Relaxed structures from a DFT study of SiMe4 adsorbed on bare monoclinic HfO2(-111)

They can include metastable forms and reference structures, such as a clean host or a free molecule. Learned potentials proposed many of the starting structures, and made any amorphous part.

A slab (C4H12Hf36O72Si), relaxed in r2SCAN+rVV10 with the first 36 atoms held:
125
Lattice="11.8704 0 0 -4.9449 11.0328 0 0 0 30" pbc="T T F"
O 7.925 3.174 5
O 2.319 6.852 5
O -3.286 10.529 5
O 10.59 0.415 5.448
O 4.985 4.093 5.448
O -0.62 7.771 5.448
O 4.385 0.5 5.553
O -1.22 4.177 5.553
O 5.045 7.855 5.553
O 8.164 0.628 5.949
Hf 9.442 2.306 5.904
O 2.559 4.306 5.949
Hf 3.837 5.984 5.904
O -3.046 7.983 5.949
Hf -1.768 9.662 5.904
O 1.771 1.988 6.135
O 8.036 5.665 6.135
O 2.431 9.343 6.135
Hf 3.791 2.556 6.16
Hf -1.815 6.234 6.16
Hf 4.451 9.911 6.16
Hf 6.25 0.095 6.445
Hf 0.579 0.316 6.425
Hf 0.645 3.773 6.445
Hf 6.844 3.994 6.425
Hf 6.91 7.45 6.445
Hf 1.239 7.671 6.425
O 5.826 2.099 6.943
O 0.221 5.776 6.943
O 6.486 9.454 6.943
O -0.571 2.208 7.154
O 5.695 5.886 7.154
O 0.089 9.564 7.154
O 8.513 3.061 7.492
O 2.908 6.738 7.492
O -2.697 10.416 7.492
O 3.738 2.901 8.13
O -1.867 6.575 8.132
O 4.397 10.247 8.131
O 6.639 0.18 8.495
O 1.032 3.864 8.498
O 7.298 7.537 8.497
O 0.225 0.262 8.733
O 6.491 3.941 8.734
O 0.886 7.617 8.736
Hf 5.486 2.024 9.029
Hf -0.12 5.704 9.041
Hf 6.146 9.376 9.032
O 4.212 0.432 9.181
O -1.39 4.106 9.194
O 4.871 7.786 9.195
Hf -0.286 2.241 9.271
Hf 5.98 5.919 9.271
Hf 0.372 9.596 9.272
Hf 8.54 3.538 9.498
Hf 2.932 7.211 9.504
Hf -2.671 10.9 9.496
O 9.644 1.667 9.574
O 4.042 5.35 9.583
O -1.564 9.029 9.588
Hf 8.373 0.077 9.739
Hf 2.763 3.759 9.745
Hf -2.833 7.43 9.749
O 1.762 1.845 10.035
O 8.03 5.515 10.043
O 2.422 9.19 10.045
O 7.22 1.915 10.276
O 1.618 5.597 10.289
O -3.988 9.275 10.276
O 4.51 2.876 10.64
O 5.177 10.236 10.646
O -1.103 6.551 10.65
O -0.259 2.715 11.281
O 6.025 6.425 11.271
O 0.414 10.117 11.272
O 8.832 3.561 11.61
O 3.221 7.25 11.635
O -2.392 10.947 11.611
O 8.037 0.003 11.831
O 2.417 3.683 11.836
O -3.173 7.363 11.845
Hf 1.414 1.792 12.348
Hf 7.614 2.004 12.327
Hf 7.68 5.461 12.339
Hf 2.07 9.143 12.328
Hf -3.605 9.376 12.32
Hf 2.012 5.685 12.355
O 0.857 7.483 12.549
O 0.215 0.123 12.64
Hf 4.474 3.225 12.605
O 6.492 3.791 12.611
Hf -1.149 6.903 12.637
Hf 5.122 10.578 12.616
O 0.084 5.158 12.827
O 6.357 8.838 12.844
O 5.712 1.475 12.863
Hf -1.19 3.473 12.862
Hf 5.089 7.151 12.86
Hf -0.532 10.838 12.86
O 9.474 1.603 13.229
O 3.939 5.248 13.152
O -1.747 9 13.201
O 3.272 1.687 13.327
O -2.346 5.337 13.319
O 3.922 9.043 13.331
O 0.334 2.618 13.779
O 6.6 6.277 13.771
O 0.969 9.925 13.775
H 2.267 6.94 14.663
H -0.401 7.963 14.873
H 1.668 5.259 14.978
H -1.014 6.268 15.173
C 2.097 6.166 15.424
C -0.674 7.209 15.623
H 3.068 5.899 15.842
H -1.518 7.617 16.183
H 1.675 9.215 16.424
Si 0.868 6.903 16.642
C 1.526 8.532 17.265
H 0.181 4.739 17.635
H 2.48 8.412 17.785
C 0.541 5.693 18.025
H 0.828 9.005 17.96
H 1.449 5.495 18.599
H -0.212 6.076 18.718

A slab (C4H12Hf36O72Si), relaxed in r2SCAN+rVV10 with the first 36 atoms held:
125
Lattice="11.8704 0 0 -4.9449 11.0328 0 0 0 30" pbc="T T F"
O 7.925 3.174 5
O 2.319 6.852 5
O -3.286 10.529 5
O 10.59 0.415 5.448
O 4.985 4.093 5.448
O -0.62 7.771 5.448
O 4.385 0.5 5.553
O -1.22 4.177 5.553
O 5.045 7.855 5.553
O 8.164 0.628 5.949
Hf 9.442 2.306 5.904
O 2.559 4.306 5.949
Hf 3.837 5.984 5.904
O -3.046 7.983 5.949
Hf -1.768 9.662 5.904
O 1.771 1.988 6.135
O 8.036 5.665 6.135
O 2.431 9.343 6.135
Hf 3.791 2.556 6.16
Hf -1.815 6.234 6.16
Hf 4.451 9.911 6.16
Hf 6.25 0.095 6.445
Hf 0.579 0.316 6.425
Hf 0.645 3.773 6.445
Hf 6.844 3.994 6.425
Hf 6.91 7.45 6.445
Hf 1.239 7.671 6.425
O 5.826 2.099 6.943
O 0.221 5.776 6.943
O 6.486 9.454 6.943
O -0.571 2.208 7.154
O 5.695 5.886 7.154
O 0.089 9.564 7.154
O 8.513 3.061 7.492
O 2.908 6.738 7.492
O -2.697 10.416 7.492
O 3.738 2.893 8.131
O -1.867 6.579 8.13
O 4.399 10.253 8.132
O 6.638 0.182 8.497
O 1.034 3.857 8.495
O 7.297 7.541 8.498
O 0.226 0.262 8.736
O 6.49 3.94 8.733
O 0.886 7.619 8.734
Hf 5.486 2.021 9.032
Hf -0.119 5.701 9.029
Hf 6.145 9.382 9.041
O 4.211 0.431 9.194
O -1.393 4.109 9.18
O 4.875 7.784 9.193
Hf -0.288 2.241 9.272
Hf 5.98 5.919 9.271
Hf 0.375 9.597 9.271
Hf 8.539 3.545 9.496
Hf 2.935 7.216 9.498
Hf -2.673 10.889 9.504
O 9.646 1.674 9.589
O 4.039 5.345 9.575
O -1.563 9.027 9.584
Hf 8.377 0.075 9.749
Hf 2.768 3.755 9.739
Hf -2.842 7.437 9.744
O 1.762 1.835 10.045
O 8.027 5.523 10.035
O 2.425 9.193 10.043
O 7.222 1.92 10.276
O 1.615 5.593 10.276
O -3.987 9.275 10.289
O 4.516 2.881 10.646
O -1.095 6.553 10.64
O 5.162 10.227 10.65
O -0.245 2.765 11.271
O 6.007 6.395 11.28
O 0.421 10.105 11.271
O 8.819 3.593 11.611
O 3.228 7.239 11.609
O -2.383 10.928 11.635
O 8.038 0.009 11.845
O 2.432 3.681 11.831
O -3.188 7.362 11.836
Hf 1.41 1.788 12.328
Hf 7.605 2.022 12.32
Hf 7.68 5.471 12.347
Hf 2.009 5.682 12.326
Hf 2.076 9.139 12.338
Hf -3.593 9.363 12.354
O 0.197 0.129 12.545
Hf 4.462 3.224 12.616
O 6.48 3.802 12.638
Hf -1.131 6.904 12.605
O 0.887 7.47 12.609
Hf 5.117 10.582 12.637
O 5.697 1.483 12.845
O 6.351 8.837 12.83
Hf -1.191 3.484 12.86
O 0.108 5.154 12.865
Hf 5.076 7.152 12.862
Hf -0.516 10.829 12.86
O 9.464 1.645 13.201
O 3.87 5.281 13.229
O -1.666 8.926 13.152
O 3.262 1.688 13.332
O -2.333 5.365 13.327
O 3.92 9.015 13.319
O 0.309 2.57 13.775
O 6.599 6.296 13.779
O 0.996 9.955 13.771
H -3.338 10.615 14.653
H 10.806 0.606 14.868
H -3.927 8.936 14.996
H 5.266 9.939 15.177
C -3.499 9.851 15.426
C 5.598 10.886 15.622
H -2.524 9.596 15.843
H 9.697 0.256 16.182
H 1.02 1.879 16.378
Si -4.725 10.603 16.639
C 0.875 1.211 17.233
H 6.463 8.454 17.671
H 1.83 1.104 17.752
H 0.176 1.694 17.92
C 6.829 9.414 18.042
H -4.13 9.223 18.614
H 6.082 9.811 18.734

A slab (C4H12Hf36O72Si), relaxed in r2SCAN+rVV10 with the first 36 atoms held:
125
Lattice="11.8704 0 0 -4.9449 11.0328 0 0 0 30" pbc="T T F"
O 7.925 3.174 5
O 2.319 6.852 5
O -3.286 10.529 5
O 10.59 0.415 5.448
O 4.985 4.093 5.448
O -0.62 7.771 5.448
O 4.385 0.5 5.553
O -1.22 4.177 5.553
O 5.045 7.855 5.553
O 8.164 0.628 5.949
Hf 9.442 2.306 5.904
O 2.559 4.306 5.949
Hf 3.837 5.984 5.904
O -3.046 7.983 5.949
Hf -1.768 9.662 5.904
O 1.771 1.988 6.135
O 8.036 5.665 6.135
O 2.431 9.343 6.135
Hf 3.791 2.556 6.16
Hf -1.815 6.234 6.16
Hf 4.451 9.911 6.16
Hf 6.25 0.095 6.445
Hf 0.579 0.316 6.425
Hf 0.645 3.773 6.445
Hf 6.844 3.994 6.425
Hf 6.91 7.45 6.445
Hf 1.239 7.671 6.425
O 5.826 2.099 6.943
O 0.221 5.776 6.943
O 6.486 9.454 6.943
O -0.571 2.208 7.154
O 5.695 5.886 7.154
O 0.089 9.564 7.154
O 8.513 3.061 7.492
O 2.908 6.738 7.492
O -2.697 10.416 7.492
O 3.738 2.901 8.129
O -1.867 6.576 8.132
O 4.398 10.248 8.131
O 6.639 0.18 8.495
O 1.032 3.864 8.498
O 7.298 7.537 8.497
O 0.225 0.263 8.733
O 6.491 3.941 8.734
O 0.886 7.618 8.736
Hf 5.486 2.024 9.029
Hf -0.12 5.704 9.041
Hf 6.147 9.376 9.032
O 4.212 0.432 9.179
O -1.39 4.107 9.192
O 4.871 7.786 9.194
Hf -0.286 2.241 9.271
Hf 5.981 5.92 9.272
Hf 0.372 9.596 9.272
Hf 8.54 3.539 9.498
Hf 2.932 7.211 9.504
Hf -2.671 10.901 9.496
O 9.644 1.668 9.575
O 4.042 5.35 9.584
O -1.563 9.029 9.589
Hf 8.373 0.078 9.739
Hf 2.763 3.76 9.744
Hf -2.833 7.43 9.749
O 1.762 1.845 10.034
O 8.03 5.516 10.043
O 2.422 9.191 10.044
O 7.22 1.916 10.276
O 1.618 5.598 10.289
O -3.988 9.275 10.275
O 4.51 2.875 10.64
O 5.176 10.236 10.646
O -1.103 6.549 10.651
O -0.258 2.72 11.28
O 6.025 6.427 11.272
O 0.415 10.122 11.27
O 8.833 3.563 11.61
O 3.223 7.252 11.634
O -2.391 10.948 11.61
O 8.037 0.004 11.83
O 2.418 3.684 11.835
O -3.172 7.364 11.846
Hf 1.414 1.794 12.347
Hf 7.614 2.005 12.326
Hf 7.681 5.462 12.339
Hf 2.071 9.144 12.326
Hf -3.605 9.377 12.32
Hf 2.012 5.687 12.353
O 0.857 7.485 12.542
O 0.214 0.125 12.636
Hf 4.474 3.226 12.605
O 6.492 3.793 12.609
Hf -1.148 6.905 12.638
Hf 5.122 10.58 12.616
O 0.088 5.16 12.836
O 6.357 8.839 12.846
O 5.713 1.477 12.865
Hf -1.189 3.475 12.863
Hf 5.089 7.152 12.861
Hf -0.531 10.841 12.859
O 9.475 1.604 13.229
O 3.937 5.249 13.153
O -1.747 9.002 13.2
O 3.273 1.688 13.326
O -2.344 5.339 13.319
O 3.922 9.044 13.331
O 0.334 2.617 13.778
O 6.601 6.277 13.771
O 0.969 9.925 13.773
H 2.299 7.002 14.655
H -0.41 7.973 14.857
H 1.715 5.325 15.008
H -0.958 6.261 15.182
C 2.136 6.245 15.434
C -0.657 7.222 15.618
H 3.109 5.995 15.857
H -1.517 7.606 16.17
H 1.645 9.316 16.33
Si 0.899 6.995 16.637
C 1.518 8.662 17.197
H 0.27 4.853 17.716
H 2.477 8.585 17.715
H 0.811 9.142 17.879
C 0.612 5.829 18.066
H 1.529 5.674 18.64
H -0.143 6.222 18.75

A slab (C4H12Hf36O72Si), relaxed in r2SCAN+rVV10 with the first 36 atoms held:
125
Lattice="11.8704 0 0 -4.9449 11.0328 0 0 0 30" pbc="T T F"
O 7.925 3.174 5
O 2.319 6.852 5
O -3.286 10.529 5
O 10.59 0.415 5.448
O 4.985 4.093 5.448
O -0.62 7.771 5.448
O 4.385 0.5 5.553
O -1.22 4.177 5.553
O 5.045 7.855 5.553
O 8.164 0.628 5.949
Hf 9.442 2.306 5.904
O 2.559 4.306 5.949
Hf 3.837 5.984 5.904
O -3.046 7.983 5.949
Hf -1.768 9.662 5.904
O 1.771 1.988 6.135
O 8.036 5.665 6.135
O 2.431 9.343 6.135
Hf 3.791 2.556 6.16
Hf -1.815 6.234 6.16
Hf 4.451 9.911 6.16
Hf 6.25 0.095 6.445
Hf 0.579 0.316 6.425
Hf 0.645 3.773 6.445
Hf 6.844 3.994 6.425
Hf 6.91 7.45 6.445
Hf 1.239 7.671 6.425
O 5.826 2.099 6.943
O 0.221 5.776 6.943
O 6.486 9.454 6.943
O -0.571 2.208 7.154
O 5.695 5.886 7.154
O 0.089 9.564 7.154
O 8.513 3.061 7.492
O 2.908 6.738 7.492
O -2.697 10.416 7.492
O 3.738 2.898 8.132
O -1.868 6.57 8.131
O 4.398 10.256 8.13
O 6.637 0.186 8.498
O 1.032 3.859 8.497
O 7.299 7.535 8.495
O 0.226 0.263 8.734
O 6.491 3.94 8.736
O 0.885 7.618 8.733
Hf 5.485 2.027 9.041
Hf -0.119 5.698 9.032
Hf 6.146 9.379 9.029
O 4.215 0.429 9.194
O -1.394 4.108 9.195
O 4.872 7.787 9.181
Hf -0.285 2.241 9.271
Hf 5.977 5.918 9.273
Hf 0.374 9.596 9.271
Hf 8.537 3.533 9.504
Hf 2.934 7.223 9.496
Hf -2.67 10.893 9.499
O 9.647 1.672 9.583
O 4.041 5.352 9.588
O -1.567 9.023 9.574
Hf 8.368 0.082 9.745
Hf 2.772 3.753 9.748
Hf -2.837 7.433 9.739
O 1.765 1.837 10.043
O 8.027 5.513 10.045
O 2.422 9.2 10.035
O 7.223 1.92 10.289
O 1.617 5.597 10.276
O -3.99 9.27 10.276
O -1.088 6.559 10.646
O 5.17 10.231 10.64
O 4.502 2.874 10.65
O -0.24 2.748 11.271
O 6.019 6.44 11.272
O 0.401 10.069 11.281
O 8.826 3.573 11.635
O 3.214 7.27 11.611
O -2.378 10.917 11.61
O 8.022 0.006 11.836
O 2.433 3.686 11.845
O -3.174 7.358 11.831
Hf 1.415 1.783 12.339
Hf 7.675 5.465 12.329
Hf 2.001 5.699 12.32
Hf 2.074 9.148 12.348
Hf -3.596 9.359 12.327
Hf 7.617 2.007 12.355
O 6.463 3.805 12.549
O 0.227 0.114 12.61
Hf 4.457 3.226 12.637
Hf -1.143 6.901 12.616
O 0.875 7.479 12.64
Hf 5.134 10.58 12.604
O 5.688 1.48 12.825
O 0.092 5.16 12.844
Hf -1.176 3.473 12.86
Hf 5.073 7.161 12.86
O 6.373 8.83 12.864
Hf -0.53 10.829 12.861
O 9.545 1.571 13.152
O 3.858 5.322 13.201
O -1.736 8.958 13.23
O 3.259 1.66 13.32
O -2.343 5.365 13.331
O 3.933 9.042 13.327
O 0.335 2.6 13.771
O 6.574 6.247 13.775
O 0.994 9.974 13.779
H 7.869 3.243 14.66
H 5.214 4.29 14.874
H 7.257 1.565 14.973
H 4.582 2.603 15.176
C 7.695 2.468 15.42
C 4.935 3.54 15.625
H 8.666 2.194 15.835
H 4.098 3.958 16.186
H 7.316 5.515 16.424
Si 6.476 3.215 16.641
C 7.156 4.835 17.266
H 5.757 1.06 17.632
H 8.107 4.7 17.786
C 6.135 2.007 18.023
H 6.464 5.318 17.959
H 7.041 1.792 18.593
H 5.391 2.402 18.719
